Relaxed point defects in CsGaS2 (C2/c)

Each is one defect in a periodic cell, named by the atoms that it adds and removes. Nearby atoms may have rearranged, and its site needn't be the most stable one. Unless it was free, the lattice is the bulk crystal's, which may come from another functional.

One S vacancy (Cs12Ga12S23, charge +2), relaxed in r2SCAN:
47
Lattice="0 -12.338 0 0.8659 -6.169 -10.913 11.2596 -6.169 0.0038" pbc="T T T"
S 9.409 -17.193 -10.444
S 5.788 -11.181 -10.327
Ga 7.72 -18.511 -9.617
Cs 11.468 -20.087 -9.504
Ga 11.211 -12.732 -9.465
Ga 4.034 -12.395 -9.503
Cs 4.247 -8.105 -9.489
Cs 7.512 -14.224 -9.438
S 9.993 -11.057 -8.765
S 5.949 -17.341 -8.75
S 2.335 -11.09 -8.675
S 8.27 -19.735 -7.764
S 1.004 -7.338 -7.73
S 4.55 -13.548 -7.591
Ga 6.575 -18.473 -6.857
Cs 10.34 -16.718 -6.835
Ga 2.861 -12.247 -6.784
Ga 10.547 -12.186 -6.78
Cs 6.613 -10.578 -6.803
Cs 2.981 -16.63 -6.592
S 8.849 -13.488 -6.046
S 1.156 -13.487 -5.866
S 4.926 -7.41 -5.916
S 7.169 -17.252 -5.015
S 11.072 -11.054 -4.918
S 3.443 -11.036 -4.905
Cs 9.08 -7.999 -4.336
Cs 5.609 -14.097 -4.151
Ga 9.332 -12.351 -4.107
Ga 1.779 -12.282 -4.062
Ga 5.512 -6.19 -4.069
Cs 1.798 -7.913 -4.009
S 7.601 -11.098 -3.315
S 11.207 -17.273 -3.157
S 3.837 -4.916 -3.15
S 9.818 -13.548 -2.228
S 6.12 -7.361 -2.199
S 2.288 -13.505 -2.108
Ga 0.335 -12.648 -1.68
Cs 4.546 -10.488 -1.503
Cs 7.925 -16.637 -1.396
Ga 8.099 -12.264 -1.406
Cs 0.668 -4.505 -1.351
Ga 4.381 -6.168 -1.314
S 6.356 -13.512 -0.605
S 10.04 -7.515 -0.512
S 2.689 -7.472 -0.447

One S vacancy (Cs12Ga12S23, charge -2), relaxed in r2SCAN:
47
Lattice="0 -12.338 0 0.8659 -6.169 -10.913 11.2596 -6.169 0.0038" pbc="T T T"
S 9.483 -17.347 -10.372
S 5.726 -11.134 -10.433
Cs 8.225 -14.011 -9.673
Ga 4.05 -12.437 -9.57
Cs 3.663 -7.888 -9.598
Cs 11.537 -20.397 -9.469
Ga 7.744 -18.598 -9.541
Ga 12.001 -11.906 -9.424
S 2.315 -11.186 -8.755
S 6.021 -17.328 -8.734
S 9.735 -11.032 -8.572
S 4.612 -13.606 -7.701
S 8.312 -19.733 -7.645
S 0.766 -7.507 -7.443
Cs 10.355 -16.714 -6.88
Ga 2.886 -12.35 -6.852
Cs 6.647 -10.574 -6.873
Ga 6.577 -18.486 -6.84
Ga 10.364 -12.313 -6.833
Cs 2.788 -16.819 -6.641
S 1.198 -13.642 -6.05
S 4.903 -7.45 -5.98
S 8.588 -13.538 -5.933
S 7.112 -17.288 -4.966
S 3.418 -11.127 -5.021
S 10.885 -11.105 -4.881
Cs 5.397 -14.135 -4.091
Ga 1.662 -12.402 -4.124
Ga 9.198 -12.384 -4.08
Ga 5.451 -6.26 -4.109
Cs 1.613 -8.078 -4.048
Cs 9.341 -7.924 -3.963
S 11.132 -17.325 -3.595
S 7.497 -11.121 -3.181
S 3.732 -5.028 -3.238
S 2.365 -13.577 -2.357
S 9.78 -13.571 -2.193
S 6.057 -7.419 -2.23
Cs 8.288 -16.803 -1.402
Cs 4.368 -10.613 -1.441
Ga 4.323 -6.187 -1.366
Cs 0.557 -4.218 -1.385
Ga 8.061 -12.348 -1.34
Ga 0.872 -11.703 -1.238
S 6.373 -13.642 -0.495
S 2.626 -7.466 -0.523
S 10.433 -7.121 -0.405

One S vacancy (Cs12Ga12S23, charge -1, atomic moments summing to 0.6 μB), relaxed in r2SCAN:
47
Lattice="0 -12.338 0 0.8659 -6.169 -10.913 11.2596 -6.169 0.0038" pbc="T T T"
S 9.485 -17.32 -10.407
S 5.723 -11.15 -10.394
Ga 7.764 -18.573 -9.567
Cs 8.012 -14.057 -9.6
Ga 11.903 -12.223 -9.606
Cs 11.544 -20.328 -9.528
Ga 4.035 -12.436 -9.525
Cs 3.905 -7.982 -9.545
S 6.037 -17.307 -8.742
S 2.318 -11.184 -8.684
S 9.964 -11.065 -8.708
S 8.314 -19.72 -7.668
S 4.603 -13.609 -7.654
S 0.849 -7.496 -7.569
Ga 10.444 -12.316 -6.881
Cs 6.69 -10.573 -6.855
Ga 6.592 -18.462 -6.841
Cs 2.804 -16.787 -6.774
Cs 10.376 -16.715 -6.824
Ga 2.893 -12.34 -6.783
S 8.656 -13.523 -6.016
S 4.908 -7.411 -5.98
S 1.221 -13.619 -5.914
S 7.114 -17.254 -4.97
S 10.92 -11.101 -4.954
S 3.445 -11.113 -4.95
Cs 5.409 -14.109 -4.06
Ga 9.229 -12.377 -4.131
Cs 1.679 -7.997 -4.096
Ga 5.445 -6.218 -4.104
Ga 1.692 -12.339 -4.034
Cs 9.283 -7.903 -4.016
S 11.194 -17.245 -3.408
S 7.512 -11.13 -3.241
S 3.729 -4.978 -3.222
S 9.788 -13.567 -2.245
S 6.02 -7.401 -2.233
S 2.307 -13.414 -2.139
Cs 8.169 -16.787 -1.377
Ga 8.08 -12.329 -1.381
Cs 4.357 -10.569 -1.403
Ga 4.305 -6.167 -1.352
Cs 0.559 -4.277 -1.385
Ga 0.604 -11.946 -1.179
S 6.383 -13.614 -0.521
S 2.61 -7.45 -0.493
S 10.163 -7.353 -0.525

One Cs vacancy (Cs11Ga12S24, charge -1), relaxed in r2SCAN:
47
Lattice="0 -12.338 0 0.8659 -6.169 -10.913 11.2596 -6.169 0.0038" pbc="T T T"
S 9.39 -17.199 -10.459
S 2.002 -17.364 -10.41
S 5.81 -11.091 -10.39
Ga 7.749 -18.524 -9.587
Cs 7.754 -14.106 -9.551
Ga 11.551 -12.448 -9.559
Cs 4.088 -7.936 -9.564
Ga 4.089 -12.357 -9.52
S 6.031 -17.255 -8.718
S 9.848 -11.187 -8.704
S 2.454 -11.025 -8.643
S 8.267 -19.729 -7.723
S 0.84 -7.472 -7.681
S 4.656 -13.528 -7.631
Cs 10.43 -16.859 -6.96
Cs 2.732 -16.618 -6.982
Ga 6.596 -18.445 -6.847
Ga 10.384 -12.37 -6.842
Ga 2.932 -12.269 -6.797
Cs 6.663 -10.529 -6.821
S 8.686 -13.632 -5.972
S 1.215 -13.524 -5.972
S 4.88 -7.351 -5.975
S 7.199 -17.278 -4.97
S 10.921 -11.141 -4.982
S 3.487 -11.112 -4.889
Cs 5.491 -14.152 -4.101
Ga 1.766 -12.391 -4.08
Ga 9.21 -12.393 -4.12
Cs 1.705 -7.937 -4.077
Cs 9.274 -7.942 -4.119
Ga 5.486 -6.182 -4.102
S 7.498 -11.105 -3.306
S 11.321 -17.299 -3.213
S 3.778 -4.937 -3.226
S 2.285 -13.639 -2.234
S 9.754 -13.529 -2.23
S 6.088 -7.358 -2.23
Ga 0.593 -12.369 -1.363
Ga 8.043 -12.266 -1.397
Cs 4.299 -10.531 -1.373
Ga 4.379 -6.109 -1.349
Cs 8.239 -16.619 -1.215
Cs 0.545 -4.521 -1.24
S 6.311 -13.516 -0.567
S 10.131 -7.466 -0.531
S 2.7 -7.385 -0.476

One Ga vacancy (Cs12Ga11S24, charge -3), relaxed in r2SCAN:
47
Lattice="0 -12.338 0 0.8659 -6.169 -10.913 11.2596 -6.169 0.0038" pbc="T T T"
S 2.132 -17.099 -10.593
S 9.555 -17.351 -10.412
S 5.724 -11.057 -10.388
Ga 7.795 -18.534 -9.553
Cs 8.358 -14.007 -9.623
Cs 11.547 -20.442 -9.546
Ga 4.042 -12.369 -9.547
Cs 3.482 -7.834 -9.48
S 6.123 -17.212 -8.708
S 2.291 -11.177 -8.685
S 9.705 -10.936 -8.506
S 4.583 -13.598 -7.7
S 8.359 -19.654 -7.648
S 0.835 -7.575 -7.312
Cs 2.605 -16.849 -7.075
Ga 10.447 -12.315 -6.955
Cs 6.712 -10.553 -6.891
Ga 6.644 -18.392 -6.827
Ga 2.894 -12.335 -6.803
Cs 10.411 -16.683 -6.699
S 8.597 -13.542 -5.989
S 4.94 -7.332 -5.982
S 1.216 -13.607 -5.938
S 3.467 -11.138 -4.95
S 7.199 -17.238 -4.927
S 10.926 -11.121 -4.899
Ga 9.224 -12.393 -4.157
Cs 9.263 -7.954 -4.177
Cs 5.489 -14.115 -4.094
Ga 5.485 -6.162 -4.096
Ga 1.744 -12.391 -4.031
Cs 1.707 -7.957 -4.011
S 11.307 -17.282 -3.284
S 3.779 -4.895 -3.257
S 7.507 -11.134 -3.233
S 9.75 -13.612 -2.253
S 2.37 -13.54 -2.199
S 6.027 -7.341 -2.213
Cs 0.558 -4.34 -1.491
Ga 8.077 -12.335 -1.382
Ga 4.329 -6.059 -1.361
Cs 4.262 -10.552 -1.297
Ga 0.52 -12.308 -1.23
Cs 8.36 -16.848 -1.109
S 10.135 -7.572 -0.877
S 6.381 -13.59 -0.488
S 2.608 -7.314 -0.543

One Ga vacancy (Cs12Ga11S24, charge -2, atomic moments summing to 0.6 μB), loosely relaxed in r2SCAN:
47
Lattice="0 -12.338 0 0.8659 -6.169 -10.913 11.2596 -6.169 0.0038" pbc="T T T"
S 9.502 -17.327 -10.481
S 1.537 -17.202 -10.369
S 5.778 -11.121 -10.353
Cs 8.325 -14.02 -9.655
Ga 7.768 -18.544 -9.62
Cs 11.552 -20.191 -9.547
Ga 4.075 -12.388 -9.478
Cs 3.516 -7.843 -9.446
S 6.083 -17.257 -8.741
S 10.3 -11.028 -8.728
S 2.357 -11.151 -8.615
S 8.349 -19.68 -7.721
S 4.605 -13.594 -7.615
S 0.982 -7.695 -7.201
Cs 2.661 -16.808 -6.953
Ga 10.641 -12.392 -6.954
Ga 6.633 -18.425 -6.853
Cs 6.734 -10.521 -6.935
Cs 10.39 -16.682 -6.655
Ga 2.918 -12.317 -6.724
S 8.651 -13.417 -6.161
S 4.949 -7.361 -5.982
S 1.239 -13.579 -5.83
S 7.185 -17.251 -4.961
S 10.947 -11.085 -4.977
S 3.492 -11.125 -4.861
Cs 9.209 -7.964 -4.265
Ga 9.219 -12.338 -4.241
Cs 5.495 -14.116 -4.093
Ga 5.483 -6.181 -4.096
Ga 1.75 -12.336 -3.947
Cs 1.768 -7.962 -3.931
S 7.489 -11.115 -3.321
S 11.292 -17.241 -3.201
S 3.796 -4.905 -3.214
S 9.718 -13.593 -2.364
S 6.006 -7.386 -2.224
S 2.315 -13.423 -2.031
Ga 8.055 -12.315 -1.461
Cs 0.574 -4.34 -1.534
Ga 4.342 -6.099 -1.333
Cs 8.3 -16.814 -1.231
Ga 0.328 -12.39 -1.235
Cs 4.214 -10.523 -1.242
S 9.979 -7.685 -0.996
S 6.354 -13.573 -0.57
S 2.613 -7.338 -0.47

One interstitial S atom (Cs12Ga12S25, charge -2), loosely relaxed in r2SCAN:
49
Lattice="0 -12.338 0 0.8659 -6.169 -10.913 11.2596 -6.169 0.0038" pbc="T T T"
S 5.698 -11.128 -10.472
S 2.221 -17.414 -10.435
S 9.247 -17.023 -10.262
Cs 7.833 -13.918 -9.683
Ga 4.047 -12.438 -9.555
Ga 11.654 -12.343 -9.571
Cs 4.066 -7.975 -9.578
Ga 7.705 -18.509 -9.525
Cs 11.543 -20.057 -9.387
S 10.146 -10.817 -8.846
S 5.899 -17.376 -8.668
S 2.422 -11.098 -8.628
S 8.241 -19.781 -7.684
S 4.547 -13.681 -7.718
S 0.667 -7.393 -7.688
Cs 6.277 -10.374 -7.021
Ga 10.252 -12.107 -6.931
Ga 6.488 -18.587 -6.83
Cs 2.709 -16.838 -6.759
Cs 10.192 -16.632 -6.831
Ga 2.914 -12.383 -6.799
S 8.229 -12.884 -6.551
S 1.193 -13.639 -5.962
S 4.718 -7.465 -5.995
S 7.131 -17.514 -4.944
S 10.926 -11.297 -4.91
S 3.499 -11.223 -4.928
Cs 5.792 -14.267 -4.327
S 9.243 -14.909 -4.156
Ga 9.22 -12.715 -4.135
Ga 1.827 -12.52 -4.074
Cs 9.226 -8.154 -4.085
Ga 5.386 -6.351 -4.115
Cs 1.429 -8.089 -3.882
S 7.564 -11.308 -3.257
S 3.727 -5.043 -3.254
S 11.361 -17.503 -3.22
S 2.481 -13.68 -2.221
S 6.001 -7.502 -2.239
S 10.219 -13.026 -1.634
Cs 8.394 -16.531 -1.371
Ga 0.739 -12.446 -1.358
Cs 4.497 -10.679 -1.436
Ga 4.306 -6.221 -1.393
Ga 8.235 -12.161 -1.258
Cs 0.867 -4.252 -1.211
S 6.519 -13.563 -0.491
S 2.654 -7.5 -0.477
S 10.232 -7.443 -0.497

One interstitial S atom (Cs12Ga12S25, charge -1, atomic moments summing to 0.6 μB), loosely relaxed in r2SCAN:
49
Lattice="0 -12.338 0 0.8659 -6.169 -10.913 11.2596 -6.169 0.0038" pbc="T T T"
S 2.188 -17.418 -10.412
S 5.774 -11.156 -10.436
S 9.46 -17.197 -10.313
Cs 7.792 -14.126 -9.767
Ga 11.63 -12.379 -9.605
Cs 4.116 -7.977 -9.616
Ga 7.793 -18.532 -9.545
Ga 4.074 -12.415 -9.54
Cs 11.689 -20.231 -9.253
S 10.037 -10.914 -8.899
S 6.037 -17.299 -8.712
S 2.449 -11.062 -8.642
S 8.289 -19.752 -7.659
S 4.545 -13.656 -7.687
S 0.705 -7.413 -7.708
Ga 10.274 -12.17 -7.02
Cs 6.379 -10.379 -6.968
Ga 6.557 -18.503 -6.849
Cs 2.778 -16.787 -6.814
Ga 2.92 -12.325 -6.794
Cs 10.206 -16.584 -6.717
S 8.258 -13.106 -6.588
S 4.781 -7.377 -6.028
S 1.196 -13.575 -5.942
S 7.128 -17.371 -4.961
S 10.815 -11.231 -5.015
S 3.509 -11.176 -4.91
Ga 9 -12.554 -4.451
Cs 5.572 -14.2 -4.121
Ga 1.811 -12.453 -4.062
Cs 9.242 -8.022 -4.096
Ga 5.403 -6.26 -4.133
Cs 1.582 -7.978 -3.992
S 9.292 -14.633 -3.803
S 11.381 -17.387 -3.195
S 7.634 -11.261 -3.172
S 3.73 -4.989 -3.236
S 5.998 -7.467 -2.289
S 2.391 -13.692 -2.23
S 10.172 -13.535 -1.497
Ga 0.697 -12.41 -1.361
Cs 4.411 -10.636 -1.405
Ga 4.326 -6.184 -1.383
Cs 8.151 -16.73 -1.341
Ga 8.285 -12.378 -1.269
Cs 0.613 -4.398 -1.306
S 6.445 -13.57 -0.498
S 2.67 -7.459 -0.479
S 10.201 -7.449 -0.533

One interstitial Cs atom (Cs13Ga12S24, charge +1), relaxed in r2SCAN:
49
Lattice="0 -12.338 0 0.8659 -6.169 -10.913 11.2596 -6.169 0.0038" pbc="T T T"
S 9.433 -17.281 -10.492
S 5.888 -11.207 -10.334
S 2.207 -17.579 -10.186
Cs 11.796 -20.501 -9.921
Ga 7.728 -18.557 -9.627
Cs 4.217 -8.056 -9.574
Cs 7.881 -14.131 -9.479
Ga 4.17 -12.473 -9.511
Ga 11.598 -12.5 -9.419
S 10.011 -10.975 -8.786
S 6.09 -17.229 -8.742
S 2.53 -11.14 -8.658
S 8.227 -19.804 -7.777
Cs 10.711 -17.388 -7.579
S 4.624 -13.679 -7.636
S 11.803 -13.655 -7.444
Ga 6.631 -18.423 -6.886
Cs 2.854 -16.724 -6.793
Ga 2.959 -12.379 -6.763
Ga 10.28 -12.047 -6.814
Cs 6.289 -10.322 -6.847
S 8.286 -12.9 -6.073
S 4.874 -7.241 -5.982
S 1.234 -13.613 -5.893
S 7.238 -17.271 -4.993
Cs 9.935 -15.391 -4.882
S 3.433 -11.146 -4.89
S 10.922 -10.922 -4.93
Cs 5.485 -14.063 -4.079
Ga 9.064 -11.957 -4.134
Ga 5.523 -6.143 -4.084
Ga 1.796 -12.466 -3.99
Cs 9.267 -7.85 -4.003
Cs 2.085 -7.838 -4.048
S 7.388 -10.805 -3.167
S 3.884 -4.842 -3.167
S 11.463 -17.371 -2.917
S 9.648 -13.374 -2.38
S 6.072 -7.388 -2.255
S 2.383 -13.743 -2.181
Ga 7.931 -12.193 -1.448
Cs 0.621 -4.444 -1.381
Cs 4.256 -10.55 -1.329
Ga 4.422 -6.106 -1.341
Cs 8.012 -16.778 -1.195
Ga 0.739 -12.535 -1.165
S 6.299 -13.541 -0.608
S 2.706 -7.391 -0.522
S 10.228 -7.56 -0.359

One interstitial Ga atom (Cs12Ga13S24, charge +3), relaxed in r2SCAN:
49
Lattice="0 -12.338 0 0.8659 -6.169 -10.913 11.2596 -6.169 0.0038" pbc="T T T"
S 9.579 -17.531 -10.771
S 1.803 -17.148 -10.433
S 5.744 -11.058 -10.322
Cs 11.649 -20.269 -9.551
Ga 7.857 -18.566 -9.637
Cs 7.752 -14.1 -9.58
Ga 4.064 -12.387 -9.566
Ga 11.538 -12.405 -9.478
Cs 4.075 -7.881 -9.543
S 2.387 -11.06 -8.795
S 6.341 -17.138 -8.673
S 9.823 -11.367 -8.336
S 8.526 -19.661 -7.731
S 4.584 -13.529 -7.662
S 1.154 -7.427 -7.708
Cs 10.623 -16.755 -7.509
Cs 3.018 -16.649 -6.892
Ga 2.866 -12.234 -6.903
Cs 6.544 -10.419 -6.869
Ga 6.956 -18.301 -6.846
Ga 10.748 -12.537 -6.66
S 1.086 -13.455 -6.085
S 5.295 -7.101 -5.851
S 9.072 -14.113 -5.828
S 3.333 -10.989 -5.036
S 7.49 -17.038 -4.799
S 11.079 -11.389 -4.731
Ga 1.582 -12.205 -4.293
Ga 9.273 -15.698 -4.101
Cs 5.17 -14.024 -4.128
Ga 9.27 -12.532 -4.097
Cs 9.269 -8.066 -4.096
Cs 2.145 -7.855 -4.103
Ga 5.697 -6.025 -3.91
S 7.471 -11.37 -3.467
S 11.073 -17.015 -3.395
S 3.957 -4.794 -3.168
S 9.449 -14.114 -2.369
S 1.979 -13.279 -2.353
S 6.178 -7.287 -2.122
Ga 7.783 -12.525 -1.538
Ga 0.324 -12.13 -1.358
Cs 4.227 -10.484 -1.31
Ga 4.405 -6.054 -1.308
Cs 0.738 -4.246 -1.335
Cs 7.9 -16.75 -0.68
S 2.679 -7.346 -0.566
S 6.108 -13.576 -0.501
S 10.004 -7.317 -0.479

One interstitial Ga atom (Cs12Ga13S24, charge +1), relaxed in r2SCAN:
49
Lattice="0 -12.338 0 0.8659 -6.169 -10.913 11.2596 -6.169 0.0038" pbc="T T T"
S 9.623 -17.491 -10.56
S 5.818 -11.154 -10.365
S 2.111 -17.38 -10.28
Cs 11.703 -20.373 -9.59
Ga 7.858 -18.607 -9.581
Cs 7.867 -14.118 -9.616
Ga 4.099 -12.408 -9.535
Ga 11.604 -12.408 -9.462
Cs 4.101 -7.939 -9.488
S 6.283 -17.194 -8.708
S 2.442 -11.084 -8.698
S 9.92 -11.06 -8.67
S 8.411 -19.739 -7.673
S 4.587 -13.605 -7.657
S 0.798 -7.415 -7.548
Cs 10.595 -16.863 -7.421
Cs 6.516 -10.426 -6.863
Ga 6.786 -18.363 -6.825
Cs 2.896 -16.701 -6.777
Ga 2.913 -12.293 -6.802
Ga 10.383 -12.244 -6.796
S 8.457 -13.329 -6.079
S 5.043 -7.229 -5.973
S 1.165 -13.505 -5.95
S 7.306 -17.164 -4.9
S 3.448 -11.095 -4.926
S 10.899 -11.094 -4.889
Ga 9.515 -15.39 -4.543
Ga 9.07 -12.201 -4.174
Cs 5.388 -14.058 -4.081
Ga 1.74 -12.353 -4.054
Cs 1.911 -7.913 -4.108
Cs 9.285 -7.897 -4.053
Ga 5.551 -6.112 -4.06
S 7.424 -11.023 -3.209
S 3.845 -4.874 -3.203
S 11.364 -17.26 -3.046
S 9.521 -13.762 -2.5
S 2.315 -13.611 -2.22
S 6.066 -7.376 -2.239
Ga 7.931 -12.392 -1.457
Ga 4.372 -6.113 -1.35
Cs 0.626 -4.418 -1.401
Ga 0.662 -12.372 -1.254
Cs 4.284 -10.53 -1.326
Cs 8.041 -16.821 -1.125
S 6.277 -13.607 -0.508
S 2.649 -7.374 -0.526
S 10.199 -7.455 -0.402

One interstitial Ga atom (Cs12Ga13S24, charge +2, atomic moments summing to 0.7 μB), relaxed in r2SCAN:
49
Lattice="0 -12.338 0 0.8659 -6.169 -10.913 11.2596 -6.169 0.0038" pbc="T T T"
S 9.65 -17.569 -10.665
S 1.985 -17.252 -10.379
S 5.775 -11.099 -10.346
Ga 7.886 -18.594 -9.587
Cs 7.813 -14.09 -9.606
Cs 11.676 -20.355 -9.506
Ga 4.081 -12.394 -9.54
Ga 11.583 -12.383 -9.491
Cs 4.072 -7.889 -9.51
S 6.345 -17.148 -8.695
S 2.411 -11.067 -8.744
S 9.882 -11.171 -8.525
S 8.487 -19.677 -7.659
S 4.598 -13.547 -7.64
S 0.998 -7.402 -7.645
Cs 10.611 -16.75 -7.44
Cs 6.589 -10.469 -6.852
Ga 6.882 -18.301 -6.825
Cs 2.961 -16.653 -6.835
Ga 2.892 -12.245 -6.845
Ga 10.553 -12.393 -6.748
S 8.746 -13.739 -6.006
S 1.13 -13.465 -6.015
S 5.167 -7.148 -5.931
S 3.383 -11.016 -4.978
S 7.371 -17.062 -4.847
S 10.965 -11.252 -4.818
Ga 9.347 -15.613 -4.339
Ga 9.162 -12.406 -4.15
Ga 1.652 -12.256 -4.171
Cs 5.257 -14.043 -4.082
Cs 9.284 -7.966 -4.077
Cs 1.97 -7.887 -4.107
Ga 5.597 -6.07 -3.993
S 7.442 -11.232 -3.322
S 11.197 -17.15 -3.22
S 3.878 -4.841 -3.182
S 9.473 -14.015 -2.488
S 2.167 -13.438 -2.292
S 6.11 -7.335 -2.197
Ga 7.873 -12.511 -1.49
Ga 0.505 -12.238 -1.325
Cs 4.269 -10.509 -1.325
Ga 4.379 -6.091 -1.325
Cs 0.701 -4.301 -1.336
Cs 7.939 -16.812 -0.925
S 6.204 -13.615 -0.467
S 2.665 -7.368 -0.529
S 10.107 -7.369 -0.456

S in place of one Cs atom (Cs11Ga12S25, charge +1), relaxed in r2SCAN:
48
Lattice="0 -12.338 0 0.8659 -6.169 -10.913 11.2596 -6.169 0.0038" pbc="T T T"
S 5.38 -11.075 -10.369
S 2.021 -17.341 -10.349
S 10.022 -17.661 -10.188
Ga 3.846 -12.614 -9.739
Cs 7.76 -13.963 -9.577
Ga 11.55 -12.44 -9.551
S 11.544 -18.932 -9.539
Cs 4.084 -7.795 -9.528
Ga 7.988 -18.777 -9.367
S 1.815 -11.499 -8.907
S 6.461 -17.234 -8.731
S 9.824 -11.171 -8.748
S 4.36 -13.683 -7.827
S 0.732 -7.503 -7.671
S 8.435 -19.805 -7.449
Cs 2.622 -16.718 -6.892
Ga 10.306 -12.329 -6.86
Cs 6.613 -10.523 -6.854
Ga 6.741 -18.407 -6.76
Ga 2.67 -12.557 -6.839
Cs 10.292 -16.701 -6.552
S 8.539 -13.494 -5.958
S 4.947 -7.262 -6.008
S 1.021 -13.671 -5.849
S 3.331 -11.13 -5.22
S 10.874 -11.094 -5.015
S 7.228 -17.207 -4.887
Cs 1.786 -7.939 -4.225
Cs 5.49 -14.114 -4.092
Ga 1.732 -12.376 -4.092
Ga 9.243 -12.379 -4.096
Ga 5.486 -6.11 -4.097
Cs 9.187 -7.939 -3.969
S 3.751 -4.862 -3.299
S 11.363 -17.257 -3.169
S 7.649 -11.125 -2.969
S 9.951 -13.671 -2.338
S 2.436 -13.489 -2.229
S 6.023 -7.266 -2.188
Cs 0.68 -4.355 -1.639
Ga 4.231 -6.072 -1.431
Cs 8.348 -16.713 -1.294
Ga 8.308 -12.549 -1.347
Ga 0.67 -12.323 -1.327
Cs 4.361 -10.521 -1.341
S 2.53 -7.464 -0.747
S 10.236 -7.493 -0.528
S 6.607 -13.667 -0.37

S in place of one Cs atom (Cs11Ga12S25, charge -1), relaxed in r2SCAN:
48
Lattice="0 -12.338 0 0.8659 -6.169 -10.913 11.2596 -6.169 0.0038" pbc="T T T"
S 1.927 -17.568 -10.354
S 9.29 -17.085 -10.432
S 1.27 -15.652 -10.434
S 5.88 -10.959 -10.295
Ga 7.661 -18.454 -9.606
Cs 7.558 -14.117 -9.535
Ga 11.423 -12.744 -9.503
Ga 4.14 -12.244 -9.478
Cs 4.157 -7.948 -9.483
S 5.899 -17.253 -8.727
S 9.774 -11.428 -8.711
S 2.454 -10.941 -8.645
S 8.167 -19.705 -7.774
S 4.641 -13.408 -7.563
S 0.806 -7.626 -7.595
Cs 2.537 -16.391 -7.161
Cs 10.342 -16.887 -6.99
Ga 6.514 -18.418 -6.849
Ga 10.361 -12.481 -6.786
Ga 2.894 -12.156 -6.774
Cs 6.693 -10.516 -6.773
S 1.161 -13.405 -5.96
S 8.646 -13.663 -5.869
S 4.871 -7.343 -5.881
S 7.179 -17.204 -5.038
S 10.897 -11.115 -5.032
S 3.424 -11.014 -4.846
Cs 9.174 -7.883 -4.15
Cs 5.482 -14.117 -4.091
Ga 9.184 -12.315 -4.1
Ga 5.514 -6.094 -4.067
Ga 1.741 -12.335 -4.049
Cs 1.702 -7.863 -3.982
S 7.472 -11.009 -3.313
S 3.825 -4.839 -3.179
S 11.25 -17.33 -3.125
S 2.295 -13.648 -2.244
S 9.77 -13.367 -2.181
S 6.22 -7.184 -2.18
Ga 0.499 -12.538 -1.415
Ga 8.015 -12.143 -1.39
Cs 4.28 -10.441 -1.387
Ga 4.506 -5.946 -1.296
Cs 0.63 -4.563 -1.203
Cs 8.398 -16.373 -0.989
S 6.279 -13.422 -0.612
S 10.131 -7.688 -0.53
S 2.877 -7.277 -0.448

S in place of one Ga atom (Cs12Ga11S25, charge +3), relaxed in r2SCAN:
48
Lattice="0 -12.338 0 0.8659 -6.169 -10.913 11.2596 -6.169 0.0038" pbc="T T T"
S 9.419 -17.26 -10.448
S 1.746 -17.135 -10.355
S 5.909 -11.263 -10.281
Cs 4.331 -8.169 -9.689
Ga 7.716 -18.593 -9.649
Cs 11.558 -19.977 -9.549
S 11.548 -12.1 -9.542
Cs 7.495 -14.343 -9.405
Ga 4.117 -12.414 -9.443
S 5.926 -17.439 -8.808
S 10.112 -10.94 -8.732
S 2.418 -11.08 -8.639
S 0.991 -7.056 -8.035
S 8.193 -19.877 -7.811
S 4.576 -13.556 -7.518
Ga 6.498 -18.579 -6.91
Cs 10.236 -16.88 -6.862
Ga 2.835 -12.296 -6.751
Ga 10.499 -12.213 -6.722
Cs 6.36 -10.545 -6.658
Cs 3.11 -16.592 -6.561
S 8.883 -13.553 -6.085
S 1.087 -13.568 -5.956
S 4.796 -7.424 -5.936
S 7.103 -17.309 -5.104
S 11.155 -11.142 -4.931
S 3.307 -11.141 -4.822
Cs 9.131 -8.014 -4.362
Cs 5.49 -14.104 -4.095
Ga 1.596 -12.414 -4.081
Ga 9.368 -12.41 -4.098
Ga 5.484 -6.245 -4.089
Cs 1.839 -8.017 -3.814
S 7.663 -11.131 -3.351
S 11.075 -17.311 -3.234
S 3.866 -4.967 -3.075
S 9.87 -13.577 -2.229
S 6.172 -7.419 -2.24
S 2.07 -13.577 -2.103
Cs 7.855 -16.593 -1.612
Ga 0.47 -12.226 -1.453
Cs 4.607 -10.541 -1.521
Ga 8.13 -12.298 -1.428
Ga 4.47 -6.233 -1.268
Cs 0.725 -4.55 -1.318
S 6.384 -13.553 -0.667
S 2.775 -7.529 -0.369
S 9.968 -7.057 -0.132

S in place of one Ga atom (Cs12Ga11S25, charge +1), relaxed in r2SCAN:
48
Lattice="0 -12.338 0 0.8659 -6.169 -10.913 11.2596 -6.169 0.0038" pbc="T T T"
S 9.455 -17.214 -10.412
S 1.734 -17.618 -10.273
S 5.798 -11.144 -10.337
S 11.458 -12.734 -9.676
Ga 7.759 -18.516 -9.576
Cs 11.512 -20.177 -9.538
Cs 7.583 -14.228 -9.498
Ga 4.062 -12.388 -9.518
Cs 4.106 -8.027 -9.425
S 10.029 -11.541 -8.829
S 6.007 -17.333 -8.704
S 2.346 -11.112 -8.702
S 8.336 -19.749 -7.737
S 4.567 -13.586 -7.638
S 1.197 -7.367 -7.232
Ga 6.637 -18.489 -6.832
Cs 10.454 -16.629 -6.837
Ga 2.872 -12.294 -6.818
Ga 10.627 -12.471 -6.663
Cs 6.584 -10.575 -6.741
Cs 2.937 -16.702 -6.621
S 1.13 -13.516 -5.973
S 8.741 -13.54 -5.97
S 4.99 -7.432 -5.904
S 7.209 -17.262 -4.991
S 10.879 -10.97 -4.979
S 3.464 -11.136 -4.93
Cs 9.187 -7.915 -4.24
Cs 5.525 -14.105 -4.147
Ga 1.713 -12.338 -4.119
Ga 9.225 -12.296 -4.105
Ga 5.542 -6.2 -4.066
Cs 1.875 -7.938 -3.939
S 11.315 -17.131 -3.276
S 7.501 -11.06 -3.263
S 3.87 -4.907 -3.162
S 2.144 -13.56 -2.211
S 9.8 -13.472 -2.229
S 6.105 -7.384 -2.192
Cs 7.902 -16.522 -1.54
Ga 0.443 -12.275 -1.523
Cs 4.428 -10.554 -1.478
Ga 8.071 -12.235 -1.382
Cs 0.622 -4.428 -1.416
Ga 4.396 -6.147 -1.316
S 9.759 -7.052 -0.757
S 6.346 -13.497 -0.558
S 2.688 -7.439 -0.469
